Relaxed structures: amorphous Ge31Te56Se13

A learned potential made each cell by melting and quenching, and DFT then relaxed it at 0 K.

A cell of the glass, with its volume free (31 Ge, 13 Se and 56 Te atoms), relaxed in r2SCAN+rVV10:
100
Lattice="14.8848 0 0 0 14.8848 0 0 0 14.8848" pbc="T T T"
Te 9.948 0.188 0.252
Ge 5.444 13.611 0.337
Te 2.502 8.56 0.488
Te 2.858 13.525 0.544
Te 3.351 2.545 0.596
Te 13.237 5.813 0.578
Ge 9.664 12.546 0.768
Se 11.807 11.577 0.888
Te 7.067 3.836 1.346
Te 10.778 6.319 1.949
Te 14.629 13.966 1.92
Te 7.322 7.649 2.011
Ge 5.451 1.892 2.062
Se 6.283 14.535 2.376
Ge 1.018 8.259 2.628
Te 3.051 11.531 2.625
Se 3.822 5.859 2.848
Te 14.856 5.845 2.853
Te 13.893 9.877 2.88
Te 8.273 12.079 2.975
Ge 2.556 3.61 3.083
Te 9.547 2.078 3.263
Ge 0.555 11.925 3.36
Ge 8.186 9.547 3.676
Te 0.842 0.791 3.794
Te 13.642 2.631 3.827
Ge 6.148 4.93 3.888
Te 11.785 13.497 4.263
Te 11.851 5.53 4.434
Te 4.766 2.568 4.496
Ge 11.593 1.181 4.617
Se 2.239 8.787 4.641
Se 10.304 9.088 4.714
Se 6.15 9.399 4.946
Ge 2.997 6.564 5.007
Te 8.25 3.01 5.502
Se 0.61 12.337 5.759
Te 4.338 14.012 5.79
Te 8.819 13.487 5.911
Ge 10.056 4.761 6.222
Te 0.909 5.575 6.181
Ge 13.321 13.194 6.343
Te 5.04 6.365 6.574
Ge 14.092 9.541 6.907
Te 2.029 3.029 6.983
Ge 9.989 8.535 7.014
Ge 6.461 13.045 6.993
Ge 11.491 1.303 7.079
Ge 5.947 10.606 7.082
Te 3.341 10.758 7.385
Se 13.668 0.365 7.509
Te 8.482 6.461 7.499
Te 12.272 7.508 7.737
Te 2.999 0.186 7.994
Te 11.75 3.726 7.967
Te 12.373 11.388 7.951
Ge 4.056 4.419 8.068
Te 9.489 0.09 8.233
Se 5.939 3.054 8.429
Te 9.264 10.39 8.691
Ge 2.981 8.616 8.994
Se 0.484 8.709 8.991
Te 6.778 9.282 9.184
Te 6.357 13.594 9.482
Ge 4.926 1.126 9.78
Te 0.58 2.579 9.924
Ge 3.264 12.44 9.957
Te 0.349 12.49 9.992
Te 3.125 5.72 10.209
Ge 11.641 7.67 10.437
Te 13.663 5.941 10.922
Ge 6.121 6.007 10.884
Te 9.255 6.085 10.887
Te 11.255 0.814 11.079
Te 8.713 1.937 11.33
Te 3.075 3.087 11.291
Ge 0.427 9.98 11.272
Te 3.164 9.927 11.428
Te 12.155 10.215 11.675
Se 8.84 12.828 12.005
Te 12.031 3.286 12.243
Te 3.023 14.469 12.274
Te 5.88 3.762 12.43
Ge 0.707 13.437 12.389
Ge 14.724 7.737 12.461
Te 14.711 2.827 12.651
Te 5.648 7.815 12.903
Ge 8.329 0.043 13.072
Te 13.549 14.749 13.353
Se 9.359 9.401 13.455
Se 6.015 0.346 13.563
Ge 12.774 12.155 13.577
Te 9.4 5.643 13.655
Te 1.565 6.352 13.935
Te 12.673 8.468 13.921
Te 0.413 11.313 13.943
Ge 8.344 11.475 13.886
Ge 7.876 7.716 14.26
Te 5.868 11.166 14.526
Ge 4.917 4.847 14.725

A cell of the glass, with its volume free (31 Ge, 13 Se and 56 Te atoms), relaxed in r2SCAN+rVV10:
100
Lattice="14.8273 0 0 0 14.8273 0 0 0 14.8273" pbc="T T T"
Te 4.137 2.301 0.165
Te 12.115 5.279 0.244
Te 14.693 9.658 0.2
Te 12.533 12.323 0.209
Se 13.122 1.251 0.449
Se 6.802 8.805 0.43
Ge 7.566 4.829 0.662
Ge 6.163 0.608 0.906
Te 0.612 7.148 1.128
Ge 8.972 8.529 1.352
Ge 9.843 1.72 1.641
Se 3.424 9.712 1.582
Ge 12.302 9.885 1.602
Ge 13.05 3.311 1.69
Te 0.849 13.752 1.837
Ge 8.785 12.187 1.941
Te 4.691 5.662 2.112
Ge 5.695 9.849 2.257
Te 7.327 2.65 2.364
Te 6.153 12.386 2.413
Te 0.697 3.645 2.501
Ge 2.88 7.572 2.451
Ge 12.918 13.737 2.682
Te 9.004 6.289 2.848
Se 9.464 10.129 3.065
Ge 1.019 1.179 3.326
Te 9.825 14.112 3.505
Te 11.347 2.916 3.568
Te 13.075 7.568 3.661
Te 3.536 1.339 3.918
Ge 6.532 6.438 3.855
Te 2.148 12.56 3.943
Te 12.889 11.498 4.178
Te 6.088 8.867 4.63
Ge 0.46 10.768 5.062
Te 14.103 0.744 5.243
Te 2.609 7.696 5.188
Ge 0.012 6.957 5.567
Te 11.032 7.892 5.615
Te 14.34 4.4 5.856
Te 3.349 5.115 5.894
Te 6.401 5.048 6.069
Te 5.032 13.1 6.118
Ge 9.151 13.933 6.059
Te 9.332 4.698 6.19
Se 8.054 11.812 6.235
Ge 3.353 0.256 6.272
Se 7.665 0.928 6.577
Ge 0.995 14.67 7.012
Te 0.052 12.217 7.497
Te 4.24 2.345 7.605
Se 14.433 8.165 7.601
Ge 9.047 2.594 7.673
Te 11.511 1.731 7.796
Ge 12.295 7.077 7.772
Te 11.06 13.842 7.837
Te 11.299 10.388 7.915
Se 3.204 9.682 8.119
Te 12.918 4.625 8.286
Te 7.292 8.918 8.387
Ge 8.781 11.092 8.406
Ge 5.171 12.734 8.693
Se 0.441 1.087 9.005
Ge 5.247 10.309 9.183
Ge 1.891 11.342 9.249
Se 5.117 6.344 9.301
Ge 2.403 2.384 9.442
Ge 7.671 5.755 9.4
Te 1.828 4.901 9.578
Te 10.587 7.706 9.642
Se 3.116 13.362 9.682
Te 6.861 14.414 9.765
Te 8.089 3.129 10.031
Ge 9.29 12.731 10.361
Te 11.697 11.03 10.717
Te 11.23 5.328 10.992
Te 12.993 13.488 11.019
Se 4.02 1.682 11.088
Te 13.159 2.633 11.417
Ge 5.372 7.243 11.425
Te 1.782 7.903 11.417
Ge 0.087 4.607 11.482
Te 13.627 6.854 11.65
Te 0.857 10.535 11.551
Te 5.012 9.837 11.753
Te 10.862 0.123 11.967
Te 7.685 6.296 12.173
Ge 6.533 13.624 12.284
Te 7.948 11.438 12.469
Se 0.97 14.759 13.028
Ge 3.209 0.711 13.087
Te 3.66 6.465 13.208
Te 5.846 4.137 13.263
Te 7.719 0.844 13.444
Ge 14.555 1.94 13.497
Te 4.275 13.18 13.47
Te 1.256 4.025 13.744
Te 9.932 3.737 14.316
Te 10.669 8.653 14.301
Te 9.996 13.426 14.411

A cell of the glass, with its volume free (31 Ge, 13 Se and 56 Te atoms), relaxed in r2SCAN+rVV10:
100
Lattice="14.9235 0 0 0 14.9235 0 0 0 14.9235" pbc="T T T"
Te 13.621 5.965 0.124
Se 4.586 7.59 0.108
Te 7.514 4.328 0.469
Te 13.623 1.828 0.606
Te 1.817 13.525 0.556
Ge 11.672 14.79 0.68
Te 7.415 13.365 0.972
Se 10.336 10.308 1.069
Ge 12.381 11.545 1.104
Ge 3.808 3.343 1.319
Ge 3.209 11.172 1.323
Te 5.162 1.155 1.398
Te 14.082 9.444 1.437
Se 1.584 3.143 2.02
Te 1.756 7.128 2.347
Ge 8.644 11.464 2.28
Se 9.345 0.92 2.447
Ge 3.267 14.612 2.449
Te 6.899 9.538 2.492
Te 12.828 13.48 2.746
Se 5.031 4.706 2.805
Ge 13.121 2.658 3.063
Te 0.551 10.921 3.381
Te 4.623 12.611 3.365
Se 13.468 4.989 3.623
Ge 1.879 1.411 3.668
Ge 10.795 2.23 3.829
Ge 3.291 5.846 3.962
Se 9.651 4.284 4.076
Te 7.495 0.628 4.276
Se 14.515 1.22 4.441
Ge 1.908 8.838 4.411
Te 10.746 8.014 4.736
Te 9.683 11.765 4.654
Ge 11.508 5.537 4.906
Te 4.804 7.803 4.871
Te 6.971 5.911 5.086
Te 1.688 13.132 5.441
Te 3.398 2.236 5.647
Te 14.887 7.476 5.638
Ge 9.236 14.147 5.587
Te 1.976 4.583 5.872
Te 11.302 0.829 5.979
Ge 8.751 7.303 6.311
Te 12.871 11.054 6.461
Te 7.72 9.582 7.104
Te 14.296 13.302 7.071
Se 11.931 5.033 7.206
Te 3.556 9.925 7.161
Te 5.537 14.262 7.194
Te 7.565 2.779 7.595
Ge 2.977 13.868 7.68
Te 14.245 9.073 7.862
Se 8.878 13.735 7.859
Ge 10.006 6.137 8.173
Te 4.806 6.298 8.367
Ge 2.34 7.531 8.442
Ge 5.61 8.756 8.428
Te 1.465 0.917 8.529
Ge 9.709 1.149 8.467
Ge 6.218 1.043 9.132
Te 2.899 11.767 9.258
Te 10.364 8.452 9.408
Te 13.482 3.019 9.748
Te 8.884 4.36 9.783
Te 2.002 4.685 10.056
Te 13.041 13.88 10.419
Te 14.189 10.936 10.493
Te 10.23 11.726 10.591
Te 6.129 12.019 10.72
Te 7.981 0.039 10.815
Te 4.542 1.954 10.838
Te 14.14 6.862 10.828
Ge 0.595 14.767 10.788
Te 2.635 8.858 10.946
Te 5.526 9.188 11.181
Te 11.819 1.466 11.26
Te 5.7 5.901 11.436
Ge 11.679 7.505 11.443
Ge 14.887 4.13 11.762
Ge 2.921 6.295 11.943
Te 1.996 12.931 11.966
Ge 12.213 10.997 12.114
Ge 8.203 11.561 12.256
Te 10.137 5.643 12.367
Ge 6.242 0.926 12.772
Te 0.829 1.461 12.802
Te 8.222 2.783 13.215
Ge 0.464 6.781 13.212
Te 8.076 9.099 13.245
Se 11.677 9.019 13.292
Ge 3.153 0.012 13.428
Te 12.18 3.998 13.824
Te 9.171 13.432 13.808
Te 13.105 12.828 13.857
Se 3.714 4.176 14.017
Ge 5.673 5.656 14.063
Te 0.804 9.392 14.073
Se 4.733 11.295 14.229
Ge 6.057 9.478 14.92

A cell of the glass, with its volume free (31 Ge, 13 Se and 56 Te atoms), relaxed in r2SCAN+rVV10:
100
Lattice="14.9437 0 0 0 14.9437 0 0 0 14.9437" pbc="T T T"
Se 1.661 1.818 0.147
Te 9.942 6.826 0.083
Te 6.192 4.139 0.322
Ge 14.629 14.878 0.52
Se 1.661 8.636 0.773
Ge 2.831 6.592 1.064
Se 7.287 14.209 1.29
Ge 12.024 6.494 1.573
Te 12.27 13.179 1.659
Te 4.821 1.747 2.132
Ge 9.88 3.506 2.077
Te 5.033 7.544 2.083
Te 13.778 2.041 2.373
Ge 2.254 2.484 2.437
Te 12.966 8.733 2.528
Te 7.564 4.64 2.61
Te 1.387 5.13 2.662
Te 14.469 11.851 2.77
Te 3.545 13.347 2.95
Ge 6.15 13.164 3.101
Se 11.531 4.862 3.22
Te 6.905 10.679 3.254
Ge 12.194 0.251 3.385
Te 9.801 1.296 3.55
Te 2.764 10.684 3.651
Ge 0.802 0.915 3.941
Ge 3.975 7.051 4.445
Se 8.864 7.845 4.459
Te 3.963 4.425 4.821
Te 10.498 11.502 4.754
Ge 4.996 10.534 5.017
Ge 13.078 11.838 5
Te 1.686 8.128 5.29
Te 7.015 14.237 5.301
Te 0.418 3.058 5.589
Te 12.691 7.826 5.572
Te 13.331 14.387 5.687
Ge 10.463 9.101 5.752
Te 9.372 5.835 5.937
Se 5.338 8.366 6.076
Te 12.618 3.321 6.168
Te 6.18 3.377 6.212
Te 14.343 10.305 6.706
Te 5.23 12.54 6.711
Te 1.296 12.457 6.915
Te 3.193 0.62 7.032
Te 10.206 0.054 7.225
Te 7.185 5.553 7.607
Ge 3.123 8.182 7.616
Te 9.042 2.511 7.654
Ge 1.076 2.006 8.059
Se 2.558 4.069 8.094
Te 9.749 9.03 8.273
Te 2.97 10.82 8.411
Ge 4.541 2.242 8.724
Te 11.194 11.359 8.739
Te 12.816 3.193 8.868
Ge 11.883 0.723 9.165
Te 6.587 14.897 9.311
Te 13.814 13.976 9.527
Te 0.48 6.759 9.79
Te 6.68 11.453 9.872
Ge 8.446 1.642 10.052
Ge 2.092 4.793 10.293
Se 4.373 5.382 10.68
Te 14.84 10.458 10.761
Ge 3.2 1.426 10.952
Te 9.395 5.286 11.04
Ge 12.25 10.552 11.05
Ge 9.257 12.479 11.008
Se 10.464 0.89 11.106
Te 6.793 9.02 11.289
Te 7.397 3.492 11.516
Ge 5.734 13.483 11.54
Te 2.439 13.845 11.468
Te 1.03 2.868 11.639
Te 10.862 8.494 11.755
Ge 0.836 8.275 11.882
Te 3.344 9.025 12.057
Ge 8.929 10.227 12.277
Ge 14.161 13.55 12.301
Te 12.918 5.245 12.403
Ge 4.215 6.642 12.684
Te 11.637 12.437 12.73
Se 7.981 13.869 12.819
Te 4.973 1.759 12.894
Se 13.629 0.718 13.367
Ge 10.542 4.915 13.361
Te 6.535 6.74 13.838
Se 2.76 5.31 14.001
Ge 3.106 13.352 14.002
Se 4.874 11.683 14.106
Ge 14.892 7.921 14.233
Te 10.381 2.639 14.624
Te 0.891 12.181 14.608
Ge 7.092 12.513 14.57
Te 12.928 9.487 14.72
Ge 3.767 0.652 14.907
Te 14.086 5.409 14.937
Te 8.588 10.413 14.914

A cell of the glass, with its volume free (31 Ge, 13 Se and 56 Te atoms), relaxed in r2SCAN+rVV10:
100
Lattice="14.9191 0 0 0 14.9191 0 0 0 14.9191" pbc="T T T"
Se 11.643 12.104 0.129
Te 6.427 6.45 0.565
Te 8.78 9.471 1.079
Ge 11.344 9.951 1.06
Te 14.8 11.259 1.25
Te 2.582 0.198 1.484
Se 10.069 6.029 1.65
Te 5.337 10.639 1.651
Se 13.81 14.646 1.654
Te 0.435 3.341 1.831
Te 8.085 2.413 1.913
Ge 11.266 13.833 1.855
Te 1.63 9.318 2.083
Ge 6.49 4.438 2.27
Se 4.343 3.475 2.396
Te 14.309 5.782 2.532
Ge 7.832 11.675 2.458
Ge 0.91 13.324 2.548
Se 11.516 2.59 2.608
Ge 11.871 4.942 2.837
Te 4.691 14.31 3.019
Ge 13.694 1.712 3.058
Ge 3.243 11.661 3.137
Te 12.196 9.301 3.43
Ge 9.828 7.823 3.552
Te 2.675 6.522 3.96
Te 10.791 12.272 4.051
Te 7.154 5.754 4.425
Ge 3.891 4.282 4.626
Te 8.901 14.366 4.565
Ge 5.48 8.667 4.754
Te 7.793 10.237 4.754
Te 0.868 13.438 5.112
Ge 4.055 0.684 5.239
Te 2.108 2.39 5.243
Te 11.206 5.84 5.211
Ge 9.409 3.748 5.343
Te 13.691 0.638 5.475
Te 6.422 1.992 5.536
Te 3.755 10.727 5.582
Ge 6.135 12.253 5.738
Ge 1.312 6.484 6.142
Te 14.893 8.739 6.126
Te 14.553 4.472 6.35
Ge 5.733 4.588 6.43
Te 11.488 2.299 6.692
Ge 10.051 0.119 6.792
Te 5.921 7.927 7.376
Te 10.141 9.041 7.373
Te 11.335 12.877 7.441
Te 4.114 14.137 7.414
Ge 6.023 0.935 7.913
Te 8.6 4.516 7.856
Se 2.803 5.781 7.865
Ge 1.594 3.577 8.128
Se 6.837 11.849 8.09
Ge 7.666 9.654 8.218
Ge 14.078 8.113 8.506
Se 14.683 11.923 8.703
Te 12.958 5.722 8.753
Te 8.369 0.204 8.894
Te 14.894 0.755 9.09
Te 11.923 9.438 9.593
Te 5.095 2.589 9.692
Ge 8.235 2.803 9.886
Te 1.326 8.28 9.959
Te 11.238 3.06 10.246
Te 11.234 13.422 10.161
Ge 13.814 13.604 10.189
Ge 0.89 10.762 10.477
Ge 7.778 9.093 10.618
Te 0.418 4.498 10.666
Ge 13.791 2.357 10.818
Te 3.261 11.712 10.805
Te 8.189 6.483 10.919
Te 11.823 7.062 11.06
Te 5.339 0.188 11.202
Te 5.429 6.065 11.236
Te 2.752 14.261 11.84
Se 9.529 9.962 11.947
Te 2.406 3.113 12.104
Te 5.727 9.289 12.245
Se 14.313 10.681 12.285
Te 14.468 13.273 12.72
Ge 10.861 3.176 12.852
Te 6.749 11.865 12.953
Te 8.3 0.158 13.298
Te 14.086 1.525 13.255
Se 8.739 4.171 13.277
Ge 8.498 8.058 13.418
Te 11.209 0.714 13.606
Ge 4.981 5.202 13.726
Te 12.589 4.845 13.832
Te 2.413 5.784 13.836
Se 5.228 2.821 13.851
Ge 7.545 2.365 14.308
Ge 10.806 6.804 14.265
Se 12.523 8.502 14.525
Te 2.69 8.552 14.51
Te 4.652 12.527 14.561

A cell of the glass, with its volume free (31 Ge, 13 Se and 56 Te atoms), relaxed in r2SCAN+rVV10:
100
Lattice="14.8188 0 0 0 14.8188 0 0 0 14.8188" pbc="T T T"
Te 1.795 10.606 0.049
Te 5.414 10.081 0.245
Se 10.192 1.431 0.565
Te 13.006 10.622 0.786
Te 10.329 11.652 0.752
Ge 5.397 3.484 1.189
Te 2.008 0.201 1.309
Ge 11.11 3.679 1.3
Ge 14.198 0.505 1.441
Te 6.097 0.969 1.41
Te 2.807 3.683 1.712
Te 3.223 6.461 1.751
Te 10.71 7.224 1.82
Ge 7.357 4.853 2.103
Ge 8.557 1.428 2.267
Te 13.691 2.902 2.34
Ge 3.479 12.15 2.67
Se 13.192 13.716 2.872
Te 0.038 8.101 3.413
Se 8.673 3.46 3.533
Se 6.855 6.709 3.467
Te 12.242 8.896 3.615
Te 7.174 12.455 3.635
Te 9.064 10.363 3.736
Te 4.906 10.04 3.92
Se 1.326 11.824 3.93
Te 9.262 14.429 4.021
Ge 4.734 5.659 4.178
Te 4.401 13.967 4.542
Se 1.168 0.926 4.648
Ge 13.822 0.068 4.869
Te 11.875 1.865 4.947
Ge 2.359 9.86 5.2
Se 1.369 4.925 5.315
Te 11.86 11.807 5.53
Te 5.005 2.998 5.646
Te 12.398 5.163 5.602
Ge 14.516 6.673 5.573
Te 10.154 6.993 5.633
Ge 1.987 13.469 5.857
Ge 8.27 1.309 6.029
Te 7.993 9.28 6.139
Ge 5.21 11.771 6.105
Se 4.495 7.129 6.225
Te 13.932 13.176 6.83
Ge 2.164 2.405 7.091
Ge 2.492 6.103 7.083
Se 6.93 14.308 7.079
Te 8.554 5.288 7.186
Se 2.892 11.238 7.204
Te 10.621 1.25 7.373
Ge 5.425 1.268 7.62
Te 10.203 12.697 7.637
Ge 5.572 4.819 7.748
Te 0.757 7.949 7.679
Ge 9.559 10.221 8.069
Te 14.433 2.184 8.256
Te 11.685 8.593 8.341
Te 3.201 0.254 8.473
Ge 14.042 4.913 8.716
Te 3.012 4.371 8.986
Te 4.208 9.041 9.038
Te 6.846 2.7 9.278
Te 8.294 6.943 9.457
Te 11.524 5.009 9.77
Te 7.934 13.25 9.885
Te 7.781 10.49 9.99
Te 5.701 6.97 10.376
Se 0.048 13.577 10.483
Ge 14.513 1.113 10.628
Ge 12.307 9.397 10.747
Te 11.872 0.84 10.826
Te 4.147 11.188 10.971
Te 0.543 5.279 11.082
Te 0.052 9.564 11.123
Te 5.443 0.937 11.487
Ge 11.215 3.201 11.614
Te 11.313 11.526 11.814
Te 8.636 3.491 11.967
Te 1.443 2.145 12.311
Te 11.331 7.271 12.298
Te 9.174 14.079 12.43
Te 3.157 7.364 12.573
Ge 13.565 5.881 12.838
Ge 0.057 13.367 12.868
Ge 7.523 1.319 13.225
Ge 3.634 9.867 13.16
Te 4.383 13.672 13.186
Ge 14.529 10.978 13.323
Ge 9.499 10.233 13.433
Ge 2.014 14.699 13.529
Se 5.295 4.209 13.686
Te 12.707 3.567 13.793
Te 7.558 12.155 13.803
Te 12.929 14.58 14.097
Ge 4.823 6.45 14.381
Te 7.06 7.844 14.456
Se 14.407 7.109 14.681
Ge 12.246 8.168 14.728
Te 8.826 5.32 14.757
